Relaxed crystal structures

Cd2Sb3Br (C2/c), relaxed in r2SCAN+rVV10:
{"group": "C2/c", "cell": {"a": 8.677, "b": 10.308, "c": 8.8, "beta": 102.16}, "sites": [["Cd", "8f", 0.2319, 0.1504, 0.299], ["Sb", "4e", 0, 0.7776, 0.25], ["Sb", "8f", 0.147, 0.047, 0.9819], ["Br", "4e", 0, 0.3393, 0.25]]}

BaCdSb2 (Imm2), relaxed in r2SCAN+rVV10:
{"group": "Imm2", "cell": {"a": 4.556, "b": 24.296, "c": 4.623}, "sites": [["Ba", "4d", 0, 0.1127, 0], ["Cd", "4d", 0, 0.2503, 0.5017], ["Sb", "4d", 0, 0.3253, 0.0013], ["Sb", "2a", 0, 0, 0.5107], ["Sb", "2b", 0, 0.5, 0.4212]]}

CaCdSb2 (Pnma), relaxed in r2SCAN+rVV10:
{"group": "Pnma", "cell": {"a": 22.411, "b": 4.399, "c": 4.419}, "sites": [["Ca", "4c", 0.1106, 0.25, 0.7303], ["Cd", "4c", 0.25, 0.25, 0.2306], ["Sb", "4c", 0.3374, 0.25, 0.7309], ["Sb", "4c", 0.0013, 0.25, 0.2222]]}

SrCdSb2 (Pnma), relaxed in r2SCAN+rVV10:
{"group": "Pnma", "cell": {"a": 23.295, "b": 4.476, "c": 4.528}, "sites": [["Sr", "4c", 0.1117, 0.25, 0.7225], ["Cd", "4c", 0.2501, 0.25, 0.2219], ["Sb", "4c", 0.3313, 0.25, 0.7224], ["Sb", "4c", 0.0016, 0.25, 0.2127]]}

SrCdSb2 (Imm2), relaxed in r2SCAN+rVV10:
{"group": "Imm2", "cell": {"a": 4.474, "b": 23.324, "c": 4.522}, "sites": [["Sr", "4d", 0, 0.1113, 0], ["Cd", "4d", 0, 0.2502, 0.5006], ["Sb", "4d", 0, 0.3313, 0], ["Sb", "2a", 0, 0, 0.5074], ["Sb", "2b", 0, 0.5, 0.435]]}

CaCdSb2 (Imm2), relaxed in r2SCAN+rVV10:
{"group": "Imm2", "cell": {"a": 4.399, "b": 22.452, "c": 4.418}, "sites": [["Ca", "4d", 0, 0.1102, 0], ["Cd", "4d", 0, 0.2501, 0.5001], ["Sb", "4d", 0, 0.3372, -0.0004], ["Sb", "2a", 0, 0, 0.5061], ["Sb", "2b", 0, 0.5, 0.4514]]}

SrCdSb2 (P21/m), relaxed in r2SCAN+rVV10:
{"group": "P2_1/m", "cell": {"a": 4.537, "b": 4.48, "c": 11.644, "beta": 91.36}, "sites": [["Sr", "2e", 0.7326, 0.25, 0.2233], ["Cd", "2e", 0.2504, 0.25, 0.5003], ["Sb", "2e", 0.7602, 0.25, 0.6626], ["Sb", "2e", 0.2089, 0.25, 0.0035]]}

SrCdSb2 (C2/m), relaxed in r2SCAN+rVV10:
{"group": "C2/m", "cell": {"a": 6.326, "b": 6.383, "c": 11.671, "beta": 90.97}, "sites": [["Sr", "4i", 0.241, 0, 0.7232], ["Cd", "4g", 0, 0.2496, 0], ["Sb", "4h", 0, 0.2724, 0.5], ["Sb", "4i", 0.2554, 0, 0.1625]]}
